Relaxed crystal structures

MgFeP2O7 (P-1), relaxed in r2SCAN+U:
{"group": "P-1", "cell": {"a": 5.495, "b": 6.365, "c": 7.343, "alpha": 82.12, "beta": 86.42, "gamma": 72.25}, "sites": [["Mg", "2i", 0.1707, 0.3442, 0.3487], ["Fe", "2i", 0.2384, 0.8435, 0.8028], ["P", "2i", 0.2763, 0.8016, 0.3879], ["P", "2i", 0.3067, 0.3182, 0.908], ["O", "2i", 0.1092, 0.649, 0.4314], ["O", "2i", 0.1245, 0.0422, 0.3309], ["O", "2i", 0.1406, 0.549, 0.8294], ["O", "2i", 0.1918, 0.1356, 0.8887], ["O", "2i", 0.3892, 0.3145, 0.1029], ["O", "2i", 0.4319, 0.7201, 0.2084], ["O", "2i", 0.4577, 0.7785, 0.544]]}

Na3MgFe2(PO4)3 (C2/c), relaxed in r2SCAN+U:
{"group": "C2/c", "cell": {"a": 14.442, "b": 9.036, "c": 8.405, "beta": 120.67}, "sites": [["Na", "4e", 0, 0.5993, 0.25], ["Na", "8f", 0.1754, 0.0745, 0.5998], ["Mg", "4c", 0.25, 0.25, 0], ["Fe", "8f", 0.1005, 0.2499, 0.1518], ["P", "4e", 0, 0.9398, 0.25], ["P", "8f", 0.1542, 0.4045, 0.5579], ["O", "8f", 0.0415, 0.3641, 0.5152], ["O", "8f", 0.0582, 0.0368, 0.1803], ["O", "8f", 0.089, 0.1618, 0.9007], ["O", "8f", 0.1706, 0.3469, 0.4029], ["O", "8f", 0.1759, 0.426, 0.0678], ["O", "8f", 0.2332, 0.336, 0.7504]]}

Na4MgFe3(PO4)4 (P-1), relaxed in r2SCAN+U:
{"group": "P-1", "cell": {"a": 8.962, "b": 6.824, "c": 5.035, "alpha": 88.4, "beta": 90.02, "gamma": 89.6}, "sites": [["Mg", "1a", 0, 0, 0], ["Fe", "1c", 0, 0.5, 0], ["Fe", "1f", 0.5, 0, 0.5], ["Fe", "1h", 0.5, 0.5, 0.5], ["Na", "2i", 0.3501, 0.2415, 0.9729], ["Na", "2i", 0.8511, 0.2552, 0.5291], ["P", "2i", 0.1747, 0.2433, 0.4664], ["P", "2i", 0.6774, 0.2543, 0.0336], ["O", "2i", 0.1153, 0.2338, 0.755], ["O", "2i", 0.6185, 0.2596, 0.7455], ["O", "2i", 0.3481, 0.2506, 0.4573], ["O", "2i", 0.8508, 0.2418, 0.0467], ["O", "2i", 0.1234, 0.0653, 0.3149], ["O", "2i", 0.1156, 0.4309, 0.3241], ["O", "2i", 0.6156, 0.0715, 0.1787], ["O", "2i", 0.6277, 0.4378, 0.1797]]}

KNa2CaFe2(PO4)3 (C2/c), relaxed in r2SCAN+U:
{"group": "C2/c", "cell": {"a": 14.625, "b": 9.116, "c": 9.12, "beta": 121.63}, "sites": [["K", "4e", 0, 0.6022, 0.25], ["Na", "8f", 0.1607, 0.0671, 0.6081], ["Ca", "4c", 0.25, 0.25, 0], ["Fe", "8f", 0.1061, 0.2689, 0.1847], ["P", "4e", 0, 0.9707, 0.25], ["P", "8f", 0.1581, 0.4077, 0.5554], ["O", "8f", 0.0436, 0.3565, 0.4901], ["O", "8f", 0.0442, 0.0692, 0.1641], ["O", "8f", 0.0919, 0.1267, 0.8848], ["O", "8f", 0.1867, 0.3819, 0.4176], ["O", "8f", 0.1701, 0.4235, 0.0891], ["O", "8f", 0.234, 0.3296, 0.7289]]}

NaFePO4 (Pna21), relaxed in r2SCAN+U:
{"group": "Pna2_1", "cell": {"a": 10.064, "b": 7.404, "c": 5.34}, "sites": [["Na", "4a", 0.1189, 0.511, 0.229], ["Fe", "4a", 0.171, 1.0004, 0.2421], ["P", "4a", 0.3988, 0.2742, 0.2488], ["O", "4a", 0.0506, 0.2109, 0.2232], ["O", "4a", 0.3614, 0.0824, 0.1543], ["O", "4a", 0.1727, 0.9232, 0.6018], ["O", "4a", 0.1441, 0.7855, 0.0262]]}

Na3CaFe2(PO4)3 (C2/c), relaxed in r2SCAN+U:
{"group": "C2/c", "cell": {"a": 15.043, "b": 9.172, "c": 8.613, "beta": 121.68}, "sites": [["Ca", "4e", 0, 0.6114, 0.25], ["Na", "8f", 0.1855, 0.0701, 0.618], ["Na", "4c", 0.25, 0.25, 0], ["Fe", "8f", 0.1006, 0.2431, 0.1525], ["P", "4e", 0, 0.9435, 0.25], ["P", "8f", 0.1509, 0.4024, 0.5518], ["O", "8f", 0.0457, 0.3532, 0.5252], ["O", "8f", 0.0638, 0.0361, 0.1962], ["O", "8f", 0.0788, 0.1602, 0.9044], ["O", "8f", 0.1566, 0.3571, 0.3856], ["O", "8f", 0.1579, 0.4289, 0.0563], ["O", "8f", 0.2379, 0.3367, 0.7317]]}

KNa2CaFe2(PO4)3 (C2/c), relaxed in r2SCAN+U:
{"group": "C2/c", "cell": {"a": 16.25, "b": 9.07, "c": 8.928, "beta": 126.34}, "sites": [["Ca", "4e", 0, 0.6058, 0.25], ["Na", "8f", 0.1674, 0.0655, 0.6281], ["K", "4c", 0.25, 0.25, 0], ["Fe", "8f", 0.0942, 0.2502, 0.1558], ["P", "4e", 0, 0.9465, 0.25], ["P", "8f", 0.1449, 0.3962, 0.5539], ["O", "8f", 0.0649, 0.3285, 0.5753], ["O", "8f", 0.0666, 0.0401, 0.2182], ["O", "8f", 0.0735, 0.1559, 0.9178], ["O", "8f", 0.109, 0.3809, 0.3513], ["O", "8f", 0.1529, 0.4351, 0.0848], ["O", "8f", 0.2468, 0.3204, 0.6948]]}

Na3CaFe2(PO4)3 (C2/m), relaxed in r2SCAN+U:
{"group": "C2/m", "cell": {"a": 16.153, "b": 5.489, "c": 11.032, "beta": 96.87}, "sites": [["Ca", "2a", 0, 0, 0], ["Ca", "2d", 0, 0.5, 0.5], ["Fe", "4i", 0.1654, 0, 0.8325], ["Fe", "4i", 0.3333, 0, 0.6737], ["P", "4i", 0.1994, 0, 0.1448], ["P", "4i", 0.1403, 0, 0.5274], ["P", "4i", 0.5339, 0, 0.8109], ["Na", "4i", 0.9758, 0, 0.7027], ["Na", "4i", 0.3511, 0, 0.9577], ["Na", "4i", 0.3077, 0, 0.3765], ["O", "8j", 0.237, 0.2337, 0.2114], ["O", "8j", 0.1068, 0.2285, 0.4541], ["O", "8j", 0.5675, 0.2291, 0.8833], ["O", "4i", 0.1061, 0, 0.1494], ["O", "4i", 0.2183, 0, 0.0116], ["O", "4i", 0.1099, 0, 0.6541], ["O", "4i", 0.2358, 0, 0.5433], ["O", "4i", 0.4374, 0, 0.7966], ["O", "4i", 0.5643, 0, 0.6867]]}
